Relaxed structures from a DFT study of one Nb atom on free-standing pristine monolayer 1H-WS2

They can include metastable forms and reference structures, such as a clean host or a free molecule. Learned potentials proposed many of the starting structures, and made any amorphous part.

A slab (NbS54W27, net moment 3 μB), relaxed in r2SCAN+rVV10:
82
Lattice="14.2655 8.2362 0 -14.2655 8.2362 0 0 0 17" pbc="T T F"
S -6.339 3.662 6.181
S -3.17 3.66 6.198
S 3.168 3.66 6.198
S 6.336 3.662 6.181
S -11.103 6.41 6.19
S -7.931 6.409 6.18
S -4.756 6.403 6.181
S -1.585 6.398 6.19
S 1.583 6.398 6.19
S 4.754 6.402 6.181
S 7.929 6.409 6.18
S 11.101 6.411 6.19
S -0.001 9.146 6.18
S -9.519 9.155 6.19
S -6.343 9.151 6.175
S -3.17 9.15 6.175
S 3.168 9.15 6.175
S 6.34 9.151 6.175
S 9.516 9.155 6.19
S -4.756 11.898 6.175
S -1.583 11.898 6.181
S 1.581 11.898 6.181
S 4.753 11.898 6.175
S -0.001 14.643 6.198
S -1.563 0.928 6.255
S 1.561 0.928 6.254
S -0.001 3.634 6.254
W -7.928 4.576 7.741
W 7.926 4.576 7.741
W -6.342 7.322 7.741
W -3.174 7.326 7.744
W 3.172 7.325 7.744
W 6.34 7.322 7.741
W -7.921 10.066 7.744
W -4.756 10.066 7.738
W -1.587 10.065 7.741
W 1.584 10.065 7.741
W 4.754 10.066 7.737
W 7.919 10.066 7.744
W -3.174 12.807 7.744
W 3.171 12.807 7.744
W -3.19 1.841 7.771
W -0.001 1.831 7.838
W 3.187 1.84 7.771
W -4.761 4.578 7.753
W -1.605 4.586 7.771
W 1.602 4.586 7.771
W 4.759 4.578 7.753
W -9.511 7.32 7.752
W -0.001 7.322 7.752
W 9.508 7.32 7.752
W -0.001 12.807 7.753
W -1.586 15.536 7.771
W 1.584 15.536 7.771
S -3.189 3.67 9.334
S 3.186 3.67 9.334
S -7.922 6.404 9.307
S -4.762 6.413 9.309
S -1.596 6.429 9.32
S 1.594 6.429 9.32
S 4.759 6.413 9.309
S 7.92 6.403 9.307
S -9.486 9.148 9.32
S 9.483 9.148 9.32
S -6.336 9.151 9.304
S -3.174 9.156 9.304
S -0.001 9.156 9.307
S 3.172 9.156 9.304
S 6.333 9.151 9.304
S -7.917 11.897 9.309
S -4.759 11.892 9.304
S -1.59 11.889 9.309
S 1.588 11.888 9.309
S 4.757 11.892 9.304
S 7.915 11.897 9.309
S -3.187 14.622 9.32
S -0.001 14.622 9.334
S 3.184 14.621 9.32
S -0.001 3.773 9.412
S -12.584 9.095 9.412
S 12.583 9.096 9.412
Nb 0 1.83 10.825

A slab (NbS54W27, net moment 3 μB), relaxed in r2SCAN+rVV10:
82
Lattice="14.2655 8.2362 0 -14.2655 8.2362 0 0 0 17" pbc="T T F"
S -6.347 3.663 6.126
S -3.175 3.666 6.13
S 3.172 3.666 6.13
S 6.345 3.664 6.126
S -7.935 6.41 6.131
S -4.76 6.408 6.124
S -1.586 6.396 6.131
S 1.583 6.396 6.131
S 4.758 6.408 6.124
S 7.933 6.41 6.131
S -3.172 9.147 6.124
S -0.001 9.145 6.126
S 3.169 9.147 6.124
S -9.505 9.151 6.13
S -6.337 9.153 6.124
S 6.335 9.153 6.124
S 9.503 9.151 6.13
S -4.748 11.902 6.131
S -1.589 11.891 6.13
S 1.587 11.891 6.13
S 4.746 11.902 6.131
S -1.587 0.915 6.174
S 1.585 0.915 6.174
S -0.001 3.644 6.151
S -11.111 6.414 6.151
S 11.109 6.414 6.151
S -0.001 14.642 6.174
W -3.201 1.847 7.695
W -0.001 1.84 7.73
W 3.199 1.847 7.695
W -7.93 4.578 7.692
W -4.762 4.582 7.69
W -1.588 4.574 7.703
W 1.586 4.574 7.703
W 4.76 4.582 7.69
W 7.928 4.578 7.692
W -12.673 7.316 7.731
W -9.512 7.323 7.703
W -6.342 7.323 7.689
W -3.173 7.319 7.689
W -0.001 7.317 7.692
W 3.171 7.319 7.689
W 6.34 7.323 7.689
W 9.509 7.323 7.703
W 12.671 7.316 7.731
W -7.917 10.068 7.69
W -4.754 10.066 7.689
W -1.589 10.058 7.69
W 1.587 10.058 7.69
W 4.751 10.066 7.689
W 7.915 10.068 7.69
W -3.169 12.81 7.703
W -0.001 12.778 7.694
W 3.167 12.81 7.703
S -1.634 0.943 9.322
S 1.632 0.943 9.322
S -6.347 3.663 9.253
S -3.188 3.675 9.262
S -0.001 3.675 9.282
S 3.186 3.675 9.262
S 6.345 3.663 9.253
S -11.083 6.398 9.282
S -7.923 6.406 9.258
S -4.76 6.41 9.253
S -1.588 6.409 9.258
S 1.586 6.409 9.258
S 4.758 6.41 9.253
S 7.921 6.406 9.258
S 11.081 6.398 9.282
S -3.173 9.146 9.253
S -0.001 9.145 9.253
S 3.171 9.146 9.253
S -9.491 9.159 9.262
S -6.336 9.152 9.253
S 6.334 9.152 9.253
S 9.488 9.159 9.262
S -4.757 11.893 9.258
S -1.59 11.875 9.261
S 1.587 11.875 9.261
S 4.755 11.893 9.258
S -0.001 14.588 9.324
Nb -0.001 0.007 10.876

A slab (NbS54W27, net moment 1 μB), relaxed in r2SCAN+rVV10:
82
Lattice="14.2655 8.2362 0 -14.2655 8.2362 0 0 0 17" pbc="T T F"
S -0.019 3.649 6.198
S 6.319 3.649 6.198
S -3.188 3.651 6.181
S -7.952 6.4 6.19
S -4.78 6.397 6.18
S -1.605 6.391 6.182
S 1.565 6.386 6.19
S 4.734 6.387 6.19
S 7.905 6.392 6.181
S 11.08 6.397 6.18
S -6.368 9.143 6.19
S -3.192 9.14 6.175
S -0.019 9.139 6.175
S 3.15 9.134 6.18
S 6.319 9.139 6.175
S 9.491 9.14 6.175
S 12.667 9.143 6.19
S -4.778 11.887 6.181
S -1.605 11.887 6.175
S 1.568 11.887 6.181
S 4.732 11.887 6.181
S 7.904 11.887 6.175
S -0.014 14.635 6.19
S 3.15 14.632 6.198
S 1.587 0.917 6.254
S 3.15 3.623 6.254
S -9.554 9.153 6.254
W -4.777 4.565 7.741
W -3.192 7.311 7.741
W -0.023 7.314 7.744
W 6.323 7.314 7.744
W 9.491 7.311 7.741
W -4.77 10.055 7.744
W -1.605 10.055 7.737
W 1.564 10.054 7.741
W 4.735 10.054 7.741
W 7.905 10.055 7.737
W 11.07 10.055 7.744
W -3.189 12.801 7.741
W -0.023 12.796 7.744
W 6.322 12.796 7.744
W -0.039 1.829 7.771
W 3.149 1.819 7.837
W -1.61 4.567 7.753
W 1.547 4.575 7.771
W 4.753 4.575 7.77
W 7.91 4.567 7.753
W -9.531 7.289 7.771
W -6.36 7.309 7.752
W 3.15 7.311 7.752
W 12.659 7.309 7.752
W -7.927 10.066 7.77
W 3.15 12.795 7.753
W 1.565 15.525 7.77
S -3.199 3.65 9.309
S -0.037 3.659 9.334
S 6.337 3.659 9.334
S -7.93 6.374 9.32
S -4.772 6.393 9.307
S -1.611 6.402 9.309
S 1.555 6.418 9.32
S 4.745 6.418 9.32
S 7.91 6.402 9.309
S 11.071 6.392 9.307
S -6.335 9.137 9.32
S -3.185 9.14 9.304
S -0.023 9.145 9.304
S 3.15 9.145 9.307
S 6.323 9.145 9.304
S 9.484 9.14 9.304
S 12.635 9.137 9.32
S -4.767 11.886 9.309
S -1.608 11.881 9.304
S 1.561 11.877 9.309
S 4.738 11.877 9.309
S 7.907 11.881 9.304
S -0.036 14.61 9.32
S 3.15 14.611 9.334
S 1.467 0.848 9.412
S 3.15 3.761 9.412
S -9.434 9.085 9.411
Nb 3.149 1.819 10.825

A slab (NbS54W27, net moment 3 μB), relaxed in r2SCAN+rVV10:
82
Lattice="14.2655 8.2362 0 -14.2655 8.2362 0 0 0 17" pbc="T T F"
S -1.591 0.953 5.828
S 1.588 0.954 5.826
S 11.046 6.376 5.802
S 3.218 14.612 5.801
S -0.002 14.664 5.786
S -6.335 3.666 5.872
S -3.175 3.66 5.88
S -0.001 3.675 5.872
S 3.173 3.661 5.879
S 6.333 3.666 5.871
S -7.91 6.409 5.864
S -4.747 6.413 5.881
S -1.584 6.414 5.886
S 1.582 6.414 5.885
S 4.745 6.413 5.88
S 7.908 6.409 5.863
S -9.509 9.164 5.86
S -6.337 9.154 5.872
S -3.16 9.164 5.878
S -0.001 9.164 5.881
S 3.158 9.164 5.878
S 6.335 9.155 5.872
S 9.507 9.165 5.861
S -4.762 11.891 5.861
S -1.553 11.925 5.868
S 1.551 11.925 5.868
S 4.76 11.891 5.861
W -12.652 7.312 7.314
W 12.65 7.312 7.317
W -0.001 1.828 7.405
W -7.925 4.579 7.428
W -4.755 4.58 7.443
W -1.586 4.575 7.444
W 1.584 4.576 7.443
W 4.753 4.58 7.442
W 7.923 4.579 7.427
W -9.51 7.323 7.409
W -6.339 7.325 7.437
W -3.167 7.334 7.446
W -0.001 7.333 7.447
W 3.165 7.334 7.445
W 6.336 7.325 7.437
W 9.508 7.323 7.409
W -11.09 10.055 7.429
W -7.925 10.07 7.433
W -4.753 10.073 7.434
W -1.577 10.094 7.436
W 1.575 10.095 7.437
W 4.751 10.073 7.434
W 7.923 10.07 7.433
W 11.089 10.054 7.431
W -3.167 12.821 7.408
W 3.164 12.821 7.407
W -0.001 12.922 7.43
S -0.001 3.647 8.994
S -6.346 3.664 8.999
S -3.172 3.651 9
S 3.171 3.651 8.999
S 6.344 3.664 8.998
S -7.937 6.41 8.989
S -4.755 6.414 9.005
S -1.585 6.411 9.008
S 1.583 6.411 9.008
S 4.753 6.414 9.005
S 7.935 6.41 8.989
S -12.71 9.113 9.004
S -9.506 9.142 8.989
S 9.503 9.141 8.989
S 12.711 9.112 9.007
S -6.339 9.158 8.997
S -3.162 9.176 9.003
S -0.001 9.177 9.005
S 3.16 9.176 9.003
S 6.337 9.157 8.997
S -4.746 11.909 8.985
S 4.743 11.909 8.985
S -1.564 11.965 8.981
S 1.561 11.966 8.982
S -3.141 14.641 8.953
S 3.136 14.641 8.953
Nb 0.002 15.382 9.501
S -0.011 14.04 11.214

A slab (NbS54W27, net moment 3 μB), relaxed in r2SCAN+rVV10:
82
Lattice="14.2655 8.2362 0 -14.2655 8.2362 0 0 0 17" pbc="T T F"
S 3.152 3.907 6.85
S -7.685 6.237 6.837
S -3.45 14.473 6.838
S 1.607 1.158 6.905
S -3.118 3.603 6.938
S 6.264 3.615 6.938
S 0 3.868 6.856
S -10.893 6.32 6.911
S -4.679 6.345 6.928
S 7.813 6.353 6.927
S -1.587 6.46 6.928
S 1.566 6.547 6.922
S 4.728 6.482 6.926
S -6.394 9.085 6.936
S -3.224 9.128 6.925
S 6.356 9.146 6.926
S 9.537 9.083 6.936
S -0.031 9.209 6.934
S 3.164 9.216 6.935
S -4.885 11.798 6.925
S -1.699 11.839 6.94
S 8.022 11.798 6.926
S 1.56 11.938 6.943
S 4.815 11.865 6.939
S -0.296 14.489 6.863
S 12.765 9.049 7.011
S -9.611 9.068 7.004
W 0.019 2.199 8.498
W 3.143 2.261 8.499
W -4.688 4.511 8.499
W 7.828 4.52 8.5
W -1.574 4.64 8.499
W 1.57 4.749 8.499
W 4.727 4.664 8.5
W -9.116 7.011 8.5
W -6.257 7.235 8.5
W 9.39 7.232 8.499
W -3.163 7.319 8.5
W 6.301 7.336 8.5
W -0.02 7.398 8.5
W 3.154 7.405 8.5
W -11.364 8.005 8.5
W -7.972 10.014 8.5
W -4.828 9.994 8.5
W -1.661 10.046 8.5
W 7.967 9.998 8.499
W 11.128 10 8.499
W 1.564 10.119 8.5
W 4.787 10.066 8.5
W -3.344 12.717 8.5
W -0.098 12.738 8.5
W 6.474 12.721 8.5
W 3.205 12.755 8.5
W -2.008 15.247 8.499
Nb 0.315 16.122 8.498
S 12.765 9.049 9.985
S -9.612 9.068 9.996
S 1.606 1.158 10.093
S -3.118 3.603 10.06
S 6.264 3.616 10.062
S 0 3.867 10.141
S 3.152 3.907 10.149
S -10.893 6.32 10.088
S -4.678 6.344 10.071
S 7.814 6.354 10.072
S -1.587 6.46 10.071
S 1.566 6.547 10.077
S 4.728 6.482 10.073
S -6.394 9.085 10.065
S -3.223 9.128 10.075
S 6.356 9.146 10.073
S 9.538 9.083 10.062
S -0.031 9.209 10.066
S 3.164 9.216 10.065
S -4.885 11.798 10.075
S -1.699 11.84 10.059
S 8.022 11.798 10.073
S 1.56 11.938 10.057
S 4.815 11.865 10.061
S -0.296 14.49 10.135
S -7.685 6.237 10.163
S -3.449 14.474 10.161

A slab (NbS54W27, net moment 3 μB), relaxed in r2SCAN+rVV10:
82
Lattice="14.2655 8.2362 0 -14.2655 8.2362 0 0 0 17" pbc="T T F"
S 10.887 6.287 6.573
S 6.3 3.638 6.726
S -7.941 6.402 6.744
S -4.752 6.409 6.721
S -1.579 6.392 6.747
S 1.574 6.395 6.744
S 4.726 6.385 6.72
S 7.86 6.398 6.695
S -6.373 9.137 6.72
S -3.163 9.153 6.722
S -0.003 9.157 6.734
S 3.174 9.153 6.721
S 6.344 9.158 6.722
S -4.796 11.845 6.695
S 4.746 11.909 6.747
S 7.928 11.892 6.734
S -3.152 3.644 6.805
S 3.141 3.615 6.792
S -9.564 9.15 6.791
S 9.556 9.192 6.764
S -1.527 11.917 6.764
S 1.579 11.921 6.805
S -1.544 0.979 6.884
S 0.006 3.618 6.851
S -11.13 6.433 6.851
S 0.077 14.645 6.884
S 1.526 0.881 6.964
W 12.478 7.203 8.078
W 9.449 7.31 8.241
W -3.211 12.766 8.241
W -4.769 4.599 8.301
W 1.597 4.603 8.348
W 4.742 4.569 8.309
W 7.896 4.559 8.264
W -9.481 7.318 8.348
W -6.34 7.319 8.288
W -3.17 7.33 8.29
W -0.003 7.333 8.304
W 3.168 7.323 8.288
W 6.307 7.316 8.275
W -4.776 10.041 8.274
W 1.598 10.044 8.301
W -7.938 10.059 8.309
W -1.588 10.071 8.301
W 4.762 10.063 8.29
W 7.927 10.062 8.301
W 6.348 12.804 8.304
W 3.168 1.829 8.416
W -3.153 1.865 8.427
W -1.582 4.609 8.36
W 0.038 12.81 8.428
W 3.201 12.798 8.36
W -0.006 1.888 8.532
W 1.632 15.524 8.532
S 10.987 6.344 9.777
S 7.883 6.392 9.821
S 6.336 9.137 9.85
S -3.184 9.156 9.849
S -4.788 11.868 9.821
S 3.189 3.699 9.923
S 6.342 3.662 9.858
S -3.226 3.765 9.909
S -7.88 6.39 9.876
S -4.758 6.43 9.856
S 4.746 6.41 9.855
S -1.593 6.457 9.884
S 1.593 6.453 9.876
S -9.468 9.149 9.923
S -6.341 9.142 9.855
S 3.189 9.138 9.856
S 9.48 9.12 9.879
S -0.005 9.156 9.864
S 1.648 11.797 9.909
S -1.628 11.887 9.878
S 4.796 11.865 9.885
S 7.927 11.891 9.864
S 0.042 3.809 9.962
S -10.945 6.369 9.962
S 1.627 0.94 10.055
S -1.613 1.542 10.398
Nb 12.988 7.498 10.427
S 0.531 14.305 10.399

A slab (NbS54W27, net moment 5 μB), relaxed in r2SCAN+rVV10:
82
Lattice="14.2655 8.2362 0 -14.2655 8.2362 0 0 0 17" pbc="T T F"
S -1.561 1.275 6.686
S -3.46 14.455 6.687
S 0.244 14.51 6.734
S 1.59 0.927 6.917
S -3.171 3.72 6.886
S 0.038 3.722 6.893
S 3.179 3.662 6.874
S -11.057 6.407 6.896
S -7.908 6.392 6.87
S -4.746 6.421 6.87
S -1.571 6.435 6.869
S 1.599 6.436 6.866
S 4.755 6.403 6.871
S 7.881 6.39 6.886
S -9.509 9.147 6.875
S -6.352 9.137 6.866
S 9.564 9.129 6.949
S -3.159 9.157 6.874
S 0.012 9.165 6.875
S 3.199 9.157 6.87
S 6.371 9.154 6.88
S -4.781 11.847 6.894
S -7.935 11.883 6.869
S -1.585 11.899 6.917
S 1.61 11.875 6.897
S 4.779 11.891 6.876
S 7.945 11.881 6.88
W 12.63 7.36 7.408
W -7.903 4.567 8.441
W -4.755 4.603 8.441
W -1.573 4.629 8.447
W 1.616 4.622 8.438
W 4.756 4.572 8.437
W -9.476 7.317 8.441
W -6.336 7.318 8.434
W -3.159 7.335 8.437
W 0.013 7.342 8.437
W 3.183 7.332 8.434
W 6.325 7.32 8.441
W -4.772 10.03 8.438
W -11.081 10.072 8.449
W -7.929 10.057 8.437
W -1.575 10.064 8.449
W 1.614 10.052 8.441
W 4.782 10.064 8.441
W -6.373 12.788 8.447
W 3.206 12.8 8.449
W -3.107 1.923 8.475
W 0.023 1.905 8.474
W 9.469 7.233 8.476
W -12.638 7.318 8.473
W 7.949 10.061 8.455
W -3.214 12.767 8.474
W 0.031 12.789 8.473
Nb 12.618 7.369 9.748
S 1.606 0.937 10.011
S -6.323 3.658 10.012
S 3.182 3.672 10.007
S -3.181 3.754 10.017
S 0.05 3.756 10.007
S -11.027 6.402 10.008
S -7.901 6.395 10.005
S -4.749 6.428 10.002
S -1.571 6.444 10.01
S 1.603 6.44 10.004
S 4.747 6.403 10.002
S 7.847 6.382 10.017
S -9.499 9.147 10.009
S -6.353 9.132 10.004
S -3.166 9.149 10.007
S 3.199 9.149 10.005
S 9.555 9.134 9.993
S 0.017 9.156 10.009
S 6.359 9.15 10.012
S -4.804 11.819 10.007
S -7.944 11.878 10.01
S -1.585 11.881 10.012
S 1.63 11.852 10.008
S 4.786 11.888 10.01
S -1.553 1.386 10.314
S -3.551 14.394 10.313
S 0.324 14.464 10.26

A slab (NbS54W27, net moment 3 μB), relaxed in r2SCAN+rVV10:
82
Lattice="14.2655 8.2362 0 -14.2655 8.2362 0 0 0 17" pbc="T T F"
S -3.208 14.18 5.869
W 11.114 7.282 7.533
S 9.56 9.148 7.831
S 12.657 9.154 7.824
S 0.026 3.65 7.888
S -3.154 3.669 7.878
S 3.193 3.66 7.894
S -11.069 6.403 7.912
S -7.902 6.41 7.886
S -4.736 6.414 7.875
S -1.563 6.413 7.877
S 1.603 6.415 7.887
S 4.774 6.407 7.908
S 7.933 6.409 7.944
S -12.651 9.132 7.911
S 6.344 9.136 7.907
S -9.49 9.153 7.896
S -6.316 9.172 7.882
S -3.148 9.177 7.878
S 0.015 9.176 7.89
S 3.189 9.154 7.901
S -7.904 11.906 7.903
S 1.605 11.9 7.915
S 4.771 11.895 7.899
S 7.938 11.884 7.888
S -4.719 11.959 7.904
S -1.575 11.964 7.913
S 0.049 14.62 7.944
W -4.737 4.579 9.438
W -1.566 4.576 9.438
W 1.603 4.582 9.448
W -6.314 7.332 9.441
W -3.15 7.333 9.436
W 0.014 7.333 9.445
W -4.729 10.089 9.444
W -3.159 1.849 9.459
W 0.025 1.819 9.462
W -7.902 4.577 9.451
W 4.768 4.575 9.466
W -12.633 7.317 9.497
W -9.476 7.321 9.46
W 3.182 7.322 9.461
W 6.34 7.321 9.492
W 7.937 10.049 9.459
W -11.074 10.068 9.462
W -7.903 10.07 9.454
W -1.575 10.093 9.451
W 1.606 10.066 9.464
W 4.774 10.067 9.467
W -6.324 12.818 9.478
W 0.029 12.807 9.496
W 3.2 12.809 9.475
W -3.149 12.914 9.456
W 9.471 7.329 9.56
Nb -1.517 15.538 9.607
S 1.607 0.93 11.034
S -6.321 3.656 11.008
S -3.155 3.683 11.008
S 0.023 3.663 11.007
S 3.18 3.664 11.023
S -11.035 6.403 11.041
S -7.884 6.41 11.014
S -4.731 6.414 10.999
S -1.571 6.412 11
S 1.588 6.411 11.014
S 4.747 6.4 11.037
S 3.187 9.148 11.029
S -9.482 9.154 11.022
S -6.308 9.162 11.008
S -3.154 9.162 11.003
S 0.004 9.16 11.014
S 6.359 9.164 11.038
S 9.527 9.194 11.048
S -7.912 11.886 11.028
S -4.705 11.919 11.011
S -1.609 11.922 11.02
S 1.622 11.876 11.042
S 4.79 11.899 11.029
S -1.574 1 11.077
S 7.879 6.363 11.093
S 11.055 6.407 11.123
S 0.122 14.585 11.131

A slab (NbS54W27, net moment 1 μB), relaxed in r2SCAN+rVV10:
82
Lattice="14.2655 8.2362 0 -14.2655 8.2362 0 0 0 17" pbc="T T F"
S -3.171 3.629 6.19
S -0.002 3.629 6.19
S 3.169 3.635 6.182
S -7.928 6.384 6.176
S -4.755 6.382 6.176
S -1.586 6.377 6.181
S 1.583 6.382 6.176
S 4.755 6.384 6.176
S 7.931 6.388 6.19
S -12.683 9.128 6.198
S -9.514 9.131 6.182
S -6.34 9.131 6.176
S -3.168 9.13 6.182
S -0.004 9.13 6.182
S 3.168 9.131 6.176
S 6.341 9.131 6.181
S 9.51 9.129 6.197
S -7.921 11.878 6.18
S -4.749 11.879 6.191
S -1.586 11.876 6.199
S 1.577 11.879 6.191
S 4.748 11.878 6.18
S 7.924 11.871 6.181
S 3.161 14.624 6.19
S 12.679 9.102 6.254
S -3.149 14.633 6.254
S -0.024 14.632 6.254
W -4.759 4.557 7.745
W 1.587 4.557 7.745
W 4.755 4.555 7.741
W -9.506 7.299 7.744
W -6.341 7.299 7.738
W -3.171 7.297 7.742
W -0.001 7.297 7.742
W 3.169 7.299 7.738
W 6.334 7.3 7.744
W -7.924 10.045 7.741
W -4.758 10.04 7.745
W 1.586 10.04 7.745
W 4.752 10.045 7.741
W 6.338 12.791 7.741
W 0.017 1.817 7.771
W -1.586 4.553 7.752
W 9.491 7.31 7.77
W -11.092 10.047 7.753
W -1.586 10.039 7.754
W 7.919 10.047 7.753
W 11.076 10.054 7.771
W -6.342 12.79 7.752
W -3.171 12.769 7.772
W -0.001 12.769 7.772
W 3.169 12.789 7.752
W -1.586 15.534 7.836
W 1.602 15.546 7.771
S 3.175 3.645 9.309
S -3.182 3.661 9.32
S 0.009 3.661 9.32
S -7.921 6.384 9.304
S -4.759 6.388 9.304
S -1.586 6.387 9.308
S 1.587 6.388 9.304
S 4.749 6.384 9.304
S 7.899 6.381 9.32
S -12.664 9.139 9.334
S -9.502 9.13 9.309
S -6.344 9.124 9.304
S -3.175 9.12 9.31
S 0.002 9.12 9.31
S 3.171 9.124 9.304
S 6.33 9.131 9.309
S 9.492 9.139 9.334
S -7.93 11.873 9.307
S -4.772 11.854 9.32
S -1.586 11.855 9.335
S 1.599 11.854 9.321
S 4.758 11.873 9.307
S 7.918 11.882 9.309
S 3.195 14.617 9.32
S -1.586 1.004 9.413
S -3.269 14.565 9.411
S 0.097 14.564 9.412
Nb -1.586 15.533 10.824

A slab (NbS54W27, net moment 3 μB), relaxed in r2SCAN+rVV10:
82
Lattice="14.2655 8.2362 0 -14.2655 8.2362 0 0 0 17" pbc="T T F"
S -1.585 0.973 5.799
S 11.058 6.39 5.824
S -1.617 11.873 5.826
S 1.635 11.869 5.8
S -0.02 14.631 5.784
S 3.164 3.644 5.876
S -6.346 3.662 5.871
S -3.181 3.673 5.862
S 0.001 3.668 5.86
S -7.943 6.409 5.876
S -4.767 6.41 5.879
S -1.594 6.408 5.87
S 1.583 6.401 5.871
S 4.752 6.394 5.878
S 7.922 6.409 5.878
S -12.69 9.108 5.866
S -9.523 9.145 5.879
S -6.349 9.149 5.884
S -3.169 9.148 5.878
S -0.012 9.143 5.859
S 3.175 9.136 5.862
S 6.337 9.143 5.87
S 9.497 9.147 5.858
S -7.932 11.891 5.884
S -4.769 11.889 5.87
S 4.762 11.895 5.86
S 3.128 14.656 5.866
W 12.673 7.352 7.312
W 0.022 12.791 7.315
W -0.007 1.822 7.406
W -4.761 4.576 7.436
W -1.59 4.575 7.426
W 1.58 4.569 7.433
W 4.745 4.565 7.444
W 7.924 4.576 7.442
W -9.54 7.315 7.435
W -6.355 7.318 7.444
W -3.176 7.319 7.441
W -0.004 7.318 7.432
W 3.167 7.316 7.435
W 6.335 7.318 7.441
W 9.516 7.332 7.427
W -11.116 10.044 7.435
W -7.937 10.06 7.446
W -4.756 10.066 7.442
W -1.573 10.067 7.428
W 1.583 10.064 7.408
W 4.752 10.064 7.426
W 7.92 10.065 7.431
W 11.092 10.066 7.408
W -3.169 12.813 7.404
W 3.159 12.811 7.406
W 6.332 12.811 7.433
W 1.487 15.501 7.428
S -3.169 3.649 8.988
S -0.006 3.645 8.984
S 3.152 3.64 9.001
S 6.335 3.657 9.006
S -7.952 6.401 9.001
S -4.764 6.402 9.004
S -1.587 6.4 8.997
S 1.58 6.401 8.996
S 4.747 6.401 9.003
S 7.931 6.412 8.998
S -12.73 9.097 8.98
S -9.534 9.138 9.004
S -6.346 9.149 9.007
S 12.697 9.124 8.951
S -3.163 9.155 8.999
S 0.011 9.151 8.988
S 3.16 9.158 8.988
S 6.334 9.154 8.997
S 9.515 9.161 8.987
S -4.745 11.903 8.992
S -1.568 11.943 9.004
S 1.57 11.924 8.951
S 4.738 11.9 8.984
S 7.918 11.895 8.996
S -3.123 14.636 9.002
S 3.098 14.627 8.979
Nb -0.644 14.273 9.498
S 0.515 14.935 11.216

A slab (NbS54W27, net moment 3 μB), relaxed in r2SCAN+rVV10:
82
Lattice="14.2655 8.2362 0 -14.2655 8.2362 0 0 0 17" pbc="T T F"
S 1.745 11.817 6.593
S 0.008 3.684 6.729
S 3.196 3.724 6.708
S -7.94 6.389 6.728
S -4.786 6.371 6.708
S -1.577 6.402 6.714
S 1.603 6.446 6.728
S -9.493 9.165 6.714
S -6.345 9.151 6.729
S 3.186 9.154 6.747
S 4.772 11.9 6.747
S -1.58 0.913 6.84
S 1.599 0.965 6.772
S -3.173 3.637 6.755
S 6.37 3.694 6.755
S 4.806 6.449 6.76
S -11.121 6.459 6.757
S -3.195 9.133 6.772
S 6.37 9.147 6.791
S -0.048 9.166 6.757
S -1.729 11.822 6.803
S -4.74 11.912 6.84
S 7.924 11.85 6.76
S 0.003 14.824 6.803
S 8.017 6.432 6.85
S 9.544 9.078 6.85
S -3.051 14.586 7.035
W 0.052 12.795 7.944
W 0.019 1.907 8.34
W 3.214 1.905 8.271
W -4.769 4.564 8.301
W -1.578 4.592 8.293
W 1.599 4.618 8.282
W 4.769 4.612 8.301
W -9.506 7.337 8.295
W -6.359 7.307 8.282
W -3.202 7.264 8.27
W -0.001 7.328 8.295
W 3.187 7.34 8.31
W -4.801 10.031 8.34
W -7.925 10.071 8.293
W 1.56 10.07 8.276
W 4.757 10.078 8.322
W 6.343 12.807 8.31
W 3.165 12.85 8.275
W -3.168 1.855 8.371
W 7.916 4.58 8.371
W 6.369 7.333 8.366
W -12.65 7.419 8.399
W -1.644 10.009 8.399
W 7.94 10.055 8.366
W 9.568 7.3 8.473
W 12.809 7.444 8.551
W -3.2 12.658 8.551
S 1.441 11.993 9.749
S 3.185 3.717 9.849
S -4.785 6.384 9.849
S -1.591 6.409 9.849
S -9.505 9.174 9.849
S 1.689 1.09 9.87
S -6.344 3.672 9.89
S -3.171 3.716 9.882
S 0.023 3.741 9.872
S 6.302 3.652 9.882
S -11.061 6.426 9.881
S -7.93 6.408 9.858
S 1.592 6.428 9.858
S 4.755 6.422 9.89
S -3.259 8.993 9.87
S -6.387 9.11 9.872
S 0.01 9.13 9.881
S 3.147 9.18 9.862
S 6.329 9.171 9.916
S 4.729 11.922 9.862
S -1.576 1.103 9.974
S 7.922 6.399 9.968
S 9.526 9.177 9.968
S -4.902 11.814 9.974
S -3.049 14.585 10.104
Nb -0.719 13.239 10.179
S -2.118 11.391 10.407
S 0.182 15.375 10.407
